Relaxed structures: Hg0.5Cd0.5Te/InSb on InSb(110)

Each layer is strained to the substrate's lattice, and an alloy is one quasirandom cell.

A superlattice of the two layers (Cd16Hg16In32Sb32Te32), relaxed in r2SCAN:
128
Lattice="9.2306 0 0 0 13.054 0 0 0 36.9481" pbc="T T T"
Hg 0.004 0.079 0.981
Hg 0 6.566 0.983
Hg 4.617 6.568 0.993
Cd 4.616 13.01 1.109
Te 6.924 4.849 1.185
Te 2.308 4.853 1.183
Te 2.288 11.368 1.188
Te 6.944 11.367 1.185
Te 9.225 8.026 3.45
Te 0.001 1.495 3.467
Te 4.614 1.507 3.478
Hg 2.297 3.137 3.465
Hg 6.932 3.133 3.467
Te 4.626 8.03 3.459
Hg 2.307 9.641 3.478
Cd 6.927 9.661 3.472
Te 2.309 4.793 5.764
Te 6.918 4.787 5.77
Cd 4.616 6.423 5.781
Hg 9.228 6.428 5.781
Te 2.309 11.317 5.772
Te 6.923 11.313 5.766
Cd 0.001 12.941 5.79
Cd 4.616 12.946 5.797
Te 4.621 1.524 8.099
Te 9.227 1.526 8.09
Hg 2.307 3.167 8.078
Cd 6.924 3.162 8.08
Te 4.614 8.055 8.088
Te 9.229 8.062 8.094
Cd 2.308 9.686 8.081
Cd 6.92 9.689 8.081
Te 2.306 4.789 10.398
Te 6.925 4.787 10.392
Hg 0.001 6.429 10.409
Hg 4.615 6.422 10.407
Te 2.312 11.317 10.39
Te 6.914 11.312 10.394
Cd 4.615 12.956 10.41
Hg 9.229 12.952 10.408
Te 0 1.516 12.729
Te 4.613 1.513 12.729
Hg 2.306 3.159 12.704
Hg 6.922 3.154 12.696
Te 4.621 8.05 12.728
Te 9.227 8.057 12.727
Hg 2.309 9.688 12.699
Cd 6.921 9.691 12.701
Te 2.311 4.763 15.035
Te 6.914 4.774 15.023
Hg 0.007 6.388 15.011
Cd 4.606 6.398 15.018
Te 2.308 11.309 15.028
Te 6.923 11.313 15.019
Cd 0.003 12.938 15.036
Cd 4.612 12.939 15.038
Te 0.022 1.577 17.326
Te 4.597 1.576 17.328
Te 4.615 8.093 17.319
Te 9.229 8.097 17.322
Cd 6.926 3.215 17.39
Cd 2.308 9.768 17.405
Cd 6.922 9.774 17.395
Hg 2.309 3.34 17.52
Sb 6.924 4.92 19.599
Sb 2.308 11.467 19.612
Sb 6.923 11.463 19.609
In 4.617 0.013 19.717
In 9.229 0.013 19.715
Sb 2.307 4.991 19.692
In 4.648 6.556 19.725
In 9.198 6.56 19.724
Sb 9.224 1.737 21.948
In 2.308 9.91 21.946
Sb 4.622 1.738 21.951
In 2.307 3.355 21.98
In 6.923 3.383 21.951
Sb 4.619 8.277 21.957
Sb 9.228 8.277 21.96
In 6.923 9.916 21.952
In 0 0.098 24.249
In 4.616 6.626 24.25
In 4.615 0.1 24.252
Sb 2.308 4.995 24.278
Sb 6.923 4.994 24.27
In 9.229 6.626 24.252
Sb 2.308 11.521 24.268
Sb 6.923 11.523 24.273
Sb 0 1.732 26.555
Sb 4.615 1.732 26.56
In 2.308 3.362 26.58
In 6.923 3.361 26.574
Sb 0 8.26 26.557
Sb 4.615 8.259 26.555
In 2.308 9.89 26.571
In 6.923 9.888 26.573
In 0 0.098 28.856
In 4.615 0.098 28.863
Sb 2.307 4.996 28.882
Sb 6.923 4.995 28.877
In 0 6.625 28.857
In 4.615 6.624 28.855
Sb 2.307 11.523 28.876
Sb 6.923 11.522 28.877
Sb 0 1.733 31.157
Sb 4.615 1.733 31.165
In 2.308 3.363 31.188
In 6.922 3.364 31.186
Sb 0 8.259 31.16
Sb 4.615 8.262 31.155
In 2.307 9.892 31.184
In 6.923 9.892 31.186
In 0 0.106 33.463
In 4.615 0.133 33.49
Sb 2.311 4.999 33.493
Sb 6.92 4.999 33.492
In 0 6.625 33.461
In 4.615 6.632 33.457
Sb 2.314 11.539 33.482
Sb 6.916 11.539 33.483
In 6.89 3.3 35.75
In 2.309 9.844 35.739
In 6.922 9.841 35.736
Sb 0 1.731 35.757
Sb 4.615 1.658 35.847
In 2.339 3.301 35.75
Sb 0.001 8.237 35.765
Sb 4.615 8.233 35.77
